Relaxed surfaces of Pb3P2O8 (C2/c)

Miller indices refer to the conventional cell with roughly a = 13.8 Å, b = 5.7 Å, c = 9.4 Å, beta = 102.3°. A slab's termination, or an adsorbate's site, needn't be the most stable one. Unless it was free, the lattice is the bulk crystal's, which may come from another functional.

A (100) slab (32 O, 8 P and 12 Pb atoms), relaxed in r2SCAN+rVV10:
52
Lattice="5.7221 0 0 0 9.4001 0 0 0 26.122" pbc="T T F"
Pb 1.748 4.198 7.353
Pb 3.975 8.898 7.353
O 5.471 1.71 7.761
O 4.048 3.837 7.821
O 0.251 6.41 7.761
O 1.674 8.537 7.821
O 3 1.575 7.995
O 2.722 6.275 7.995
P 4.257 2.413 8.387
P 1.465 7.113 8.387
O 1.271 3.954 9.536
O 4.451 8.654 9.536
Pb 1.171 0.869 9.658
Pb 4.551 5.569 9.658
O 4.419 2.497 9.911
O 1.303 7.197 9.911
P 1.43 4.02 11.077
P 4.292 8.72 11.077
O 3.029 0.128 11.47
O 2.693 4.828 11.47
O 1.607 2.574 11.602
O 4.115 7.274 11.602
O 0.19 4.694 11.678
O 5.532 9.394 11.678
Pb 3.925 2.332 12.181
Pb 1.797 7.032 12.181
Pb 1.064 0.85 13.941
Pb 4.658 5.55 13.941
O 2.671 3.187 14.444
O 3.051 7.888 14.444
O 4.468 0.607 14.52
O 1.254 5.307 14.52
O 0.168 3.053 14.652
O 5.554 7.753 14.652
P 1.431 3.861 15.045
P 4.291 8.561 15.045
O 1.558 0.684 16.211
O 4.165 5.384 16.211
Pb 4.033 2.312 16.464
Pb 1.69 7.012 16.464
O 1.59 3.928 16.586
O 4.132 8.628 16.586
P 1.396 0.768 17.735
P 4.326 5.468 17.735
O 0.139 1.607 18.127
O 5.583 6.307 18.127
O 4.535 4.045 18.301
O 1.187 8.745 18.301
O 2.61 1.471 18.361
O 3.112 6.171 18.361
Pb 1.114 3.684 18.769
Pb 4.609 8.384 18.769

A (100) slab (48 O, 12 P and 18 Pb atoms), relaxed in r2SCAN+rVV10 with the first 30 atoms held:
78
Lattice="5.7221 0 0 0 9.4001 0 0 0 32.8657" pbc="T T F"
Pb 3.952 2.333 12.168
Pb 1.77 7.033 12.168
Pb 1.091 0.849 13.954
Pb 4.631 5.549 13.954
O 2.698 3.203 14.437
O 3.024 7.903 14.437
O 4.433 0.653 14.484
O 1.289 5.353 14.484
O 0.165 3.097 14.61
O 5.557 7.798 14.61
P 1.444 3.897 15.039
P 4.278 8.597 15.039
O 1.578 0.743 16.289
O 4.144 5.443 16.289
Pb 4.056 2.35 16.433
Pb 1.666 7.05 16.433
O 1.578 3.957 16.577
O 4.144 8.657 16.577
P 1.444 0.803 17.827
P 4.278 5.503 17.827
O 0.165 1.603 18.255
O 5.557 6.303 18.255
O 2.698 1.497 18.429
O 4.433 4.047 18.382
O 3.024 6.197 18.429
O 1.289 8.748 18.382
Pb 1.091 3.851 18.912
Pb 4.631 8.551 18.912
Pb 3.952 2.367 20.697
Pb 1.77 7.067 20.697
Pb 1.744 4.187 7.354
Pb 3.979 8.887 7.354
O 5.476 1.705 7.753
O 4.05 3.832 7.812
O 0.246 6.405 7.753
O 1.672 8.532 7.812
O 3.005 1.567 7.989
O 2.717 6.267 7.989
P 4.261 2.408 8.377
P 1.461 7.108 8.377
O 1.272 3.944 9.542
O 4.45 8.644 9.542
Pb 1.178 0.867 9.654
Pb 4.544 5.567 9.654
O 4.423 2.494 9.9
O 1.299 7.194 9.9
P 1.427 4.014 11.084
P 4.295 8.714 11.084
O 3.034 0.128 11.475
O 2.688 4.828 11.475
O 1.604 2.57 11.614
O 4.118 7.27 11.614
O 0.182 4.691 11.679
O 5.54 9.391 11.679
O 0.182 0.009 21.187
O 5.54 4.709 21.187
O 1.604 2.13 21.252
O 4.118 6.831 21.252
O 3.034 4.572 21.391
O 2.688 9.272 21.391
P 1.427 0.686 21.781
P 4.295 5.386 21.781
O 4.423 2.206 22.966
O 1.299 6.906 22.966
Pb 1.178 3.833 23.211
Pb 4.544 8.533 23.211
O 1.272 0.756 23.324
O 4.45 5.456 23.324
P 4.261 2.292 24.489
P 1.461 6.992 24.489
O 3.005 3.133 24.877
O 2.717 7.833 24.877
O 4.05 0.869 25.054
O 5.476 2.995 25.112
O 1.672 5.569 25.054
O 0.246 7.695 25.112
Pb 1.744 0.513 25.511
Pb 3.979 5.213 25.511
